Relaxed structures: P-4m2 AlInP2(100) [zincblende (110)] on Pnnm CaCl2(100)

6 cells of AlInP2(100) on 5 of CaCl2(100), with [010] along [01-1]; the film is strained by +2.4% and −4.1% in the plane and +0.1% along its normal. The learned potential PET-MAD placed the film on the substrate, for up to three pairs of terminations. DFT then relaxed up to 6 Å on each side of the interface, with the rest of the substrate held and the rest of the film rigid, and the same atoms of each slab alone.

The interface (30 Al, 30 Ca, 60 Cl, 30 In and 60 P atoms), relaxed in r2SCAN+rVV10:
210
Lattice="4.1424 6.4713 0 -16.5697 6.4713 0 0 0 51.2" pbc="T T F"
Cl -4.146 2.683 6.674
Cl -0.003 2.683 6.674
Cl -12.431 9.155 6.674
Cl -8.288 9.155 6.674
Cl -4.146 9.155 6.674
Ca -6.217 3.172 8.245
Ca -2.074 3.172 8.245
Ca -14.502 9.644 8.245
Ca -10.359 9.644 8.245
Ca -6.217 9.644 8.245
Cl -2.073 0.932 9.798
Cl -8.287 4.245 9.759
Cl -4.144 4.245 9.759
Cl -0.002 4.245 9.759
Cl -14.5 7.404 9.798
Cl -10.358 7.404 9.798
Cl -6.215 7.404 9.798
Cl -2.073 7.404 9.798
Cl -12.429 10.716 9.759
Cl -8.287 10.716 9.759
Ca -12.43 6.452 11.341
Ca -8.287 6.452 11.341
Ca -4.145 6.452 11.341
Ca -0.002 6.452 11.341
Ca -12.43 12.923 11.341
Cl -10.356 5.391 12.767
Cl -6.214 5.391 12.767
Cl -2.071 5.391 12.767
Cl 2.071 5.391 12.767
Cl -10.356 11.862 12.767
Cl -4.142 2.155 13.022
Cl 0 2.155 13.022
Cl -12.427 8.626 13.022
Cl -8.285 8.626 13.022
Cl -4.142 8.626 13.022
Ca -6.214 3.236 14.445
Ca -2.071 3.236 14.445
Ca 2.071 3.236 14.445
Ca -10.356 9.707 14.445
Ca -6.214 9.707 14.445
Cl -8.285 4.316 15.868
Cl -4.142 4.316 15.868
Cl 0 4.316 15.868
Cl -12.427 10.788 15.868
Cl -8.285 10.787 15.868
Cl -2.071 1.081 16.124
Cl -14.498 7.552 16.124
Cl -10.356 7.552 16.124
Cl -6.214 7.552 16.124
Cl -2.071 7.552 16.124
Ca 0 0 17.547
Ca -12.427 6.471 17.547
Ca -8.285 6.471 17.547
Ca -4.142 6.471 17.547
Ca 0 6.471 17.547
Cl -10.356 5.391 18.97
Cl -6.214 5.391 18.97
Cl -2.071 5.391 18.97
Cl 2.071 5.391 18.97
Cl -10.356 11.862 18.97
Cl -4.142 2.155 19.226
Cl 0 2.155 19.226
Cl -12.427 8.626 19.226
Cl -8.285 8.626 19.226
Cl -4.142 8.626 19.226
Ca -6.16 9.678 20.624
Ca -6.312 3.242 20.674
Ca -2.01 3.27 20.664
Ca -14.484 9.706 20.728
Ca -10.391 9.696 20.65
Cl 0.028 4.686 21.775
Cl -6.079 7.246 21.907
Cl -8.348 4.454 21.962
Cl -10.422 7.276 21.974
Cl -12.399 10.913 22.041
Cl -2.458 7.354 22.197
Cl -14.208 7.429 22.297
Cl -4.212 3.768 22.399
Cl -8.209 10.187 22.381
Cl -1.778 1.314 22.643
Ca -0.146 7.232 23.471
Ca -8.222 7.288 23.485
Ca -12.07 6.169 23.823
Ca -4.394 6.201 23.831
Ca -16.249 6.546 23.875
Cl -6.821 5.319 24.846
Cl -11.744 8.596 24.823
Cl -4.757 8.675 24.785
Cl -9.995 11.458 24.938
Cl 0.037 5.073 24.998
P -10.278 5.194 26.088
P -1.216 8.268 26.09
P -3.306 5.105 26.244
P -15.178 8.233 26.159
P -8.191 8.355 26.168
P -13.109 11.614 26.244
Al -13.075 9.259 26.501
Al -6.077 9.32 26.48
Al -8.144 6.057 26.633
Al -1.156 5.968 26.669
Al -15.126 5.968 26.812
Al -3.472 2.88 26.858
In -6.642 2.676 28.212
In -11.454 5.98 28.231
In -9.444 9.139 28.247
In 0.292 2.664 28.252
In 2.301 5.926 28.322
In -4.595 5.989 28.287
P -6.963 5.175 28.446
P -11.863 8.468 28.391
P -4.914 8.489 28.378
P -2.116 1.962 28.48
P -0.058 5.15 28.539
P -9.669 11.631 28.531
P -10.256 5.09 30.325
P -3.367 5.092 30.345
P -8.18 8.305 30.325
P -1.285 8.318 30.319
Al -3.244 2.726 30.427
Al -14.963 5.949 30.433
Al -8.068 5.94 30.413
Al -1.179 5.95 30.438
P -15.081 8.31 30.354
Al -12.893 9.18 30.4
Al -5.992 9.193 30.392
P -13.003 11.549 30.366
P -2.155 1.977 32.387
In -6.663 2.708 32.39
In 0.241 2.708 32.39
P -6.987 5.213 32.387
P -0.083 5.213 32.387
In -11.496 5.943 32.39
In -4.592 5.943 32.39
In 2.312 5.943 32.39
P -11.82 8.448 32.387
P -4.916 8.448 32.387
In -9.425 9.179 32.39
P -9.749 11.684 32.387
Al -3.224 2.696 34.389
P -10.232 5.054 34.391
P -3.328 5.054 34.391
Al -14.961 5.931 34.389
Al -8.057 5.931 34.389
Al -1.153 5.931 34.389
P -15.065 8.29 34.391
P -8.161 8.29 34.391
P -1.257 8.29 34.391
Al -12.89 9.167 34.389
Al -5.986 9.167 34.389
P -12.994 11.525 34.391
P -2.155 1.977 36.39
In -6.663 2.708 36.393
In 0.241 2.708 36.393
P -6.987 5.213 36.39
P -0.083 5.213 36.39
In -11.496 5.943 36.393
In -4.592 5.943 36.393
In 2.312 5.943 36.393
P -11.82 8.448 36.39
P -4.916 8.448 36.39
In -9.425 9.179 36.393
P -9.749 11.684 36.39
Al -3.224 2.696 38.392
P -10.232 5.054 38.394
P -3.328 5.054 38.394
Al -14.961 5.931 38.392
Al -8.057 5.931 38.392
Al -1.153 5.931 38.392
P -15.065 8.29 38.394
P -8.161 8.29 38.394
P -1.257 8.29 38.394
Al -12.89 9.167 38.392
Al -5.986 9.167 38.392
P -12.994 11.525 38.394
P -2.18 1.992 40.409
In -6.677 2.72 40.361
In 0.227 2.72 40.361
P -7.013 5.228 40.409
P -0.109 5.228 40.409
In -11.51 5.956 40.361
In -4.606 5.956 40.361
In 2.298 5.956 40.361
P -11.846 8.463 40.409
P -4.942 8.463 40.409
In -9.438 9.191 40.361
P -9.775 11.699 40.409
P -10.251 5.072 42.398
P -3.347 5.072 42.398
P -15.084 8.307 42.398
P -8.18 8.307 42.398
P -1.276 8.307 42.398
P -13.013 11.543 42.398
Al -3.241 2.709 42.455
Al -14.977 5.944 42.455
Al -8.073 5.944 42.455
Al -1.17 5.944 42.455
Al -12.906 9.18 42.455
Al -6.002 9.18 42.455
In -7.018 2.953 43.938
In -0.114 2.953 43.938
In -11.85 6.189 43.938
In -4.946 6.189 43.938
In 1.958 6.189 43.938
In -9.779 9.424 43.938
P -2.323 2.09 44.549
P -7.156 5.325 44.549
P -0.252 5.325 44.549
P -11.989 8.561 44.549
P -5.085 8.561 44.549
P -9.918 11.796 44.549

The strained slab of P-4m2 AlInP2(100) [zincblende (110)] alone (30 Al, 30 In and 60 P atoms), relaxed in r2SCAN+rVV10:
120
Lattice="4.1424 6.4713 0 -16.5697 6.4713 0 0 0 32" pbc="T T F"
P -10.322 5.114 6.77
P -3.418 5.114 6.77
P -8.251 8.35 6.77
P -1.347 8.35 6.77
P -15.155 8.35 6.77
P -13.084 11.586 6.77
Al -3.547 2.911 7.489
Al -15.284 6.147 7.489
Al -8.38 6.147 7.489
Al -1.476 6.147 7.489
Al -13.213 9.383 7.489
Al -6.309 9.383 7.489
In -6.644 2.689 8.905
In 0.26 2.689 8.905
In -11.477 5.925 8.905
In -4.573 5.925 8.905
In 2.331 5.925 8.905
In -9.406 9.16 8.905
P -2.137 1.955 9.088
P -6.969 5.19 9.088
P -0.065 5.19 9.088
P -11.802 8.426 9.088
P -4.898 8.426 9.088
P -9.731 11.662 9.088
P -10.257 5.075 11.004
P -3.353 5.075 11.004
P -15.09 8.31 11.004
P -8.186 8.31 11.004
P -1.282 8.31 11.004
P -13.019 11.546 11.004
Al -3.233 2.706 11.07
Al -14.97 5.941 11.07
Al -8.066 5.941 11.07
Al -1.162 5.942 11.07
Al -12.899 9.177 11.07
Al -5.995 9.177 11.07
P -2.155 1.97 13.043
In -6.664 2.7 13.046
In 0.24 2.7 13.046
P -6.988 5.205 13.043
P -0.084 5.205 13.043
In -11.497 5.936 13.046
In -4.593 5.936 13.046
In 2.311 5.936 13.046
P -11.821 8.441 13.043
P -4.917 8.441 13.043
In -9.425 9.171 13.046
P -9.75 11.677 13.043
Al -3.225 2.688 15.044
P -10.233 5.046 15.047
P -3.329 5.046 15.047
Al -14.962 5.923 15.044
Al -8.058 5.923 15.044
Al -1.154 5.923 15.044
P -15.066 8.282 15.047
P -8.162 8.282 15.047
P -1.258 8.282 15.047
Al -12.891 9.159 15.044
Al -5.987 9.159 15.044
P -12.995 11.518 15.047
P -2.155 1.97 17.046
In -6.664 2.7 17.049
In 0.24 2.7 17.049
P -6.988 5.205 17.046
P -0.084 5.205 17.046
In -11.497 5.936 17.049
In -4.593 5.936 17.049
In 2.311 5.936 17.049
P -11.821 8.441 17.046
P -4.917 8.441 17.046
In -9.425 9.171 17.049
P -9.75 11.677 17.046
Al -3.225 2.688 19.047
P -10.233 5.046 19.05
P -3.329 5.046 19.05
Al -14.962 5.923 19.047
Al -8.058 5.923 19.047
Al -1.154 5.923 19.047
P -15.066 8.282 19.05
P -8.162 8.282 19.05
P -1.258 8.282 19.05
Al -12.891 9.159 19.047
Al -5.987 9.159 19.047
P -12.995 11.518 19.05
In -6.678 2.712 21.016
In 0.226 2.713 21.016
In -11.511 5.948 21.016
In -4.606 5.948 21.016
In 2.297 5.948 21.016
In -9.439 9.184 21.016
P -2.181 1.984 21.064
P -7.014 5.22 21.064
P -0.11 5.22 21.064
P -11.847 8.456 21.064
P -4.943 8.456 21.064
P -9.776 11.691 21.064
Al -3.242 2.701 23.111
P -10.252 5.064 23.054
P -3.348 5.064 23.054
Al -14.978 5.937 23.111
Al -8.074 5.937 23.111
Al -1.17 5.936 23.111
P -15.085 8.299 23.054
P -8.181 8.299 23.054
P -1.277 8.299 23.054
Al -12.907 9.172 23.111
Al -6.003 9.172 23.111
P -13.014 11.535 23.054
In -7.018 2.945 24.593
In -0.114 2.945 24.593
In -11.851 6.181 24.593
In -4.947 6.181 24.593
In 1.957 6.181 24.593
In -9.78 9.417 24.593
P -2.324 2.082 25.204
P -7.157 5.317 25.204
P -0.253 5.318 25.204
P -11.99 8.553 25.204
P -5.086 8.553 25.204
P -9.918 11.789 25.204

The interface (30 Al, 30 Ca, 60 Cl, 30 In and 60 P atoms), relaxed in r2SCAN+rVV10:
210
Lattice="4.1424 6.4713 0 -16.5697 6.4713 0 0 0 51.84" pbc="T T F"
Cl -4.146 2.683 6.807
Cl -0.003 2.683 6.807
Cl -12.431 9.155 6.807
Cl -8.288 9.155 6.807
Cl -4.146 9.155 6.807
Ca -6.217 3.172 8.379
Ca -2.074 3.172 8.379
Ca -14.502 9.644 8.379
Ca -10.359 9.644 8.379
Ca -6.217 9.644 8.379
Cl -2.073 0.932 9.932
Cl -8.287 4.245 9.893
Cl -4.144 4.245 9.893
Cl -0.002 4.245 9.893
Cl -14.5 7.404 9.932
Cl -10.358 7.404 9.932
Cl -6.215 7.404 9.932
Cl -2.073 7.404 9.932
Cl -12.429 10.716 9.893
Cl -8.287 10.716 9.893
Ca -12.43 6.452 11.475
Ca -8.287 6.452 11.475
Ca -4.145 6.452 11.475
Ca -0.002 6.452 11.475
Ca -12.43 12.923 11.475
Cl -10.356 5.391 12.9
Cl -6.214 5.391 12.9
Cl -2.071 5.391 12.9
Cl 2.071 5.391 12.9
Cl -10.356 11.862 12.9
Cl -4.142 2.155 13.156
Cl 0 2.155 13.156
Cl -12.427 8.626 13.156
Cl -8.285 8.626 13.156
Cl -4.142 8.626 13.156
Ca -6.214 3.236 14.579
Ca -2.071 3.236 14.579
Ca 2.071 3.236 14.579
Ca -10.356 9.707 14.579
Ca -6.214 9.707 14.579
Cl -8.285 4.316 16.002
Cl -4.142 4.316 16.002
Cl 0 4.316 16.002
Cl -12.427 10.788 16.002
Cl -8.285 10.787 16.002
Cl -2.071 1.081 16.258
Cl -14.498 7.552 16.258
Cl -10.356 7.552 16.258
Cl -6.214 7.552 16.258
Cl -2.071 7.552 16.258
Ca 0 0 17.681
Ca -12.427 6.471 17.681
Ca -8.285 6.471 17.681
Ca -4.142 6.471 17.681
Ca 0 6.471 17.681
Cl -10.356 5.391 19.104
Cl -6.214 5.391 19.104
Cl -2.071 5.391 19.104
Cl 2.071 5.391 19.104
Cl -10.356 11.862 19.104
Cl -4.142 2.155 19.36
Cl 0 2.155 19.36
Cl -12.427 8.626 19.36
Cl -8.285 8.626 19.36
Cl -4.142 8.626 19.36
Ca -6.181 3.185 20.814
Ca -2.156 3.225 20.823
Ca -14.429 9.713 20.797
Ca -6.181 9.696 20.752
Ca -10.425 9.767 20.82
Cl -8.231 4.48 21.942
Cl -5.941 7.312 22.014
Cl -12.458 11.09 22.031
Cl -4.177 4.356 22.217
Cl 1.874 7.274 22.228
Cl -10.689 7.576 22.432
Cl -8.289 10.465 22.43
Cl 0.005 3.734 22.54
Cl -2.15 7.495 22.534
Cl -14.126 7.704 22.698
Ca -8.281 6.871 23.273
Ca -0.023 0.857 23.692
Ca -0.058 6.223 23.926
Ca -12.32 6.118 24.222
Ca -4.284 6.682 24.163
Cl -9.631 5.105 24.742
Cl -3.795 2.073 24.977
Cl -2.162 5.03 24.962
Cl -6.735 8.181 24.997
Cl -11.104 11.911 25
P -0.566 1.82 26.576
P 1.543 5.125 26.554
P -10.387 8.28 26.626
P -3.383 8.259 26.637
P -5.448 5.134 26.652
In -5.229 2.677 26.942
P -12.356 5.042 26.855
In -8.059 9.046 27.046
In -12.687 12.336 27.074
In 1.642 2.733 27.17
In -10.059 5.887 27.195
In -3.143 5.857 27.25
P -3.764 1.641 28.734
Al -1.569 2.459 28.677
Al -6.378 5.733 28.726
Al 0.556 5.763 28.674
Al -11.224 8.919 28.729
Al -4.34 8.92 28.693
P -8.533 4.811 28.815
P -1.589 4.814 28.844
Al -13.354 5.708 28.831
P -13.423 8.081 28.795
P -6.539 8.087 28.799
P -11.366 11.276 28.873
P -0.519 1.762 30.745
P 1.549 5.011 30.748
In -5 2.488 30.787
P -12.232 4.997 30.809
P -5.325 4.994 30.767
In -9.825 5.718 30.805
In -2.926 5.732 30.822
P -10.174 8.219 30.774
P -3.268 8.232 30.753
In -14.69 8.98 30.82
In -7.776 8.963 30.814
In -12.632 12.208 30.844
P -3.736 1.599 32.792
Al -1.561 2.476 32.79
P -8.569 4.835 32.792
P -1.665 4.835 32.792
Al -13.298 5.712 32.79
Al -6.394 5.712 32.79
Al 0.51 5.712 32.79
P -13.402 8.07 32.792
P -6.498 8.07 32.792
Al -11.227 8.947 32.79
Al -4.323 8.947 32.79
P -11.33 11.306 32.792
P -0.491 1.758 34.791
In -5 2.488 34.794
P -12.228 4.993 34.791
P -5.324 4.993 34.791
P 1.58 4.993 34.791
In -9.832 5.724 34.794
In -2.928 5.724 34.794
P -10.157 8.229 34.791
P -3.253 8.229 34.791
In -14.665 8.959 34.794
In -7.761 8.959 34.794
In -12.594 12.195 34.794
P -3.736 1.599 36.795
Al -1.561 2.476 36.793
P -8.569 4.835 36.795
P -1.665 4.835 36.795
Al -13.298 5.712 36.793
Al -6.394 5.712 36.793
Al 0.51 5.712 36.793
P -13.402 8.07 36.795
P -6.498 8.07 36.795
Al -11.227 8.947 36.793
Al -4.323 8.947 36.793
P -11.33 11.306 36.795
P -0.491 1.758 38.794
In -5 2.488 38.797
P -12.228 4.993 38.794
P -5.324 4.993 38.794
P 1.58 4.993 38.794
In -9.832 5.724 38.797
In -2.928 5.724 38.797
P -10.157 8.229 38.794
P -3.253 8.229 38.794
In -14.665 8.959 38.797
In -7.761 8.959 38.797
In -12.594 12.195 38.797
P -3.754 1.625 40.829
Al -1.571 2.496 40.764
P -8.587 4.861 40.829
P -1.683 4.861 40.829
Al -13.308 5.732 40.764
Al -6.404 5.732 40.764
Al 0.5 5.732 40.764
P -13.42 8.097 40.829
P -6.516 8.097 40.829
Al -11.237 8.968 40.764
Al -4.333 8.968 40.764
P -11.349 11.332 40.829
P -0.471 1.746 42.739
P -12.208 4.981 42.739
P -5.304 4.981 42.739
P 1.6 4.981 42.739
P -10.136 8.217 42.739
P -3.232 8.217 42.739
In -4.984 2.481 42.921
In -9.817 5.716 42.921
In -2.913 5.716 42.921
In -14.65 8.952 42.921
In -7.745 8.952 42.921
In -12.578 12.188 42.921
Al -1.879 2.698 44.339
Al -13.615 5.933 44.339
Al -6.711 5.933 44.339
Al 0.193 5.933 44.339
Al -11.544 9.169 44.339
Al -4.64 9.169 44.339
P -3.817 1.664 45.044
P -8.65 4.899 45.044
P -1.746 4.899 45.044
P -13.483 8.135 45.044
P -6.579 8.135 45.044
P -11.412 11.371 45.044

The strained slab of P-4m2 AlInP2(100) [zincblende (110)] alone (30 Al, 30 In and 60 P atoms), relaxed in r2SCAN+rVV10:
120
Lattice="4.1424 6.4713 0 -16.5697 6.4713 0 0 0 32" pbc="T T F"
P -0.641 1.847 6.791
P -12.378 5.082 6.791
P -5.474 5.083 6.791
P 1.43 5.083 6.791
P -10.307 8.318 6.791
P -3.403 8.319 6.791
In -5.326 2.705 7.388
In 1.578 2.705 7.387
In -10.159 5.941 7.387
In -3.255 5.941 7.388
In 3.649 5.94 7.387
In -8.088 9.176 7.387
P -3.733 1.593 8.943
Al -1.547 2.461 8.885
P -8.566 4.828 8.943
P -1.662 4.828 8.943
Al -13.285 5.697 8.885
Al -6.38 5.697 8.885
Al 0.524 5.697 8.885
P -13.399 8.064 8.943
P -6.495 8.063 8.943
Al -11.213 8.932 8.885
Al -4.31 8.932 8.885
P -11.328 11.299 8.943
P -0.5 1.752 10.939
P -12.237 4.987 10.938
P -5.333 4.987 10.939
P 1.571 4.988 10.939
P -10.166 8.223 10.939
P -3.262 8.223 10.939
In -4.999 2.482 10.973
In -9.831 5.718 10.972
In -2.928 5.718 10.973
In -14.664 8.954 10.972
In -7.76 8.953 10.973
In -12.593 12.189 10.972
P -3.724 1.587 12.954
Al -1.549 2.464 12.952
P -8.557 4.822 12.954
P -1.653 4.822 12.954
Al -13.286 5.699 12.952
Al -6.382 5.699 12.952
Al 0.522 5.699 12.952
P -13.39 8.058 12.954
P -6.486 8.058 12.954
Al -11.215 8.935 12.952
Al -4.311 8.935 12.952
P -11.319 11.294 12.954
P -0.479 1.746 14.953
In -4.988 2.476 14.956
P -12.216 4.981 14.953
P -5.312 4.981 14.953
P 1.592 4.981 14.953
In -9.821 5.712 14.956
In -2.917 5.712 14.956
P -10.145 8.217 14.953
P -3.241 8.217 14.953
In -14.653 8.947 14.956
In -7.749 8.947 14.956
In -12.582 12.183 14.956
P -3.724 1.587 16.957
Al -1.549 2.464 16.955
P -8.557 4.822 16.957
P -1.653 4.822 16.957
Al -13.286 5.699 16.955
Al -6.382 5.699 16.955
Al 0.522 5.699 16.955
P -13.39 8.058 16.957
P -6.486 8.058 16.957
Al -11.215 8.935 16.955
Al -4.311 8.935 16.955
P -11.319 11.294 16.957
P -0.479 1.746 18.956
In -4.988 2.476 18.959
P -12.216 4.981 18.956
P -5.312 4.981 18.956
P 1.592 4.981 18.956
In -9.821 5.712 18.959
In -2.917 5.712 18.959
P -10.145 8.217 18.956
P -3.241 8.217 18.956
In -14.653 8.947 18.959
In -7.749 8.947 18.959
In -12.582 12.183 18.959
Al -1.56 2.484 20.927
Al -13.297 5.72 20.927
Al -6.393 5.72 20.927
Al 0.511 5.72 20.927
Al -11.225 8.955 20.927
Al -4.321 8.955 20.927
P -3.743 1.613 20.991
P -8.575 4.849 20.991
P -1.671 4.849 20.991
P -13.408 8.084 20.991
P -6.504 8.084 20.991
P -11.337 11.32 20.991
P -0.459 1.733 22.901
P -12.196 4.969 22.901
P -5.292 4.969 22.901
P 1.612 4.969 22.901
P -10.125 8.205 22.901
P -3.221 8.205 22.901
In -4.972 2.469 23.083
In -9.805 5.704 23.083
In -2.901 5.704 23.083
In -14.638 8.94 23.083
In -7.734 8.94 23.083
In -12.567 12.176 23.083
Al -1.867 2.686 24.501
Al -13.604 5.921 24.501
Al -6.7 5.921 24.501
Al 0.204 5.921 24.501
Al -11.533 9.157 24.501
Al -4.628 9.157 24.501
P -3.805 1.652 25.206
P -8.638 4.887 25.206
P -1.734 4.887 25.206
P -13.471 8.123 25.206
P -6.567 8.123 25.206
P -11.4 11.359 25.206
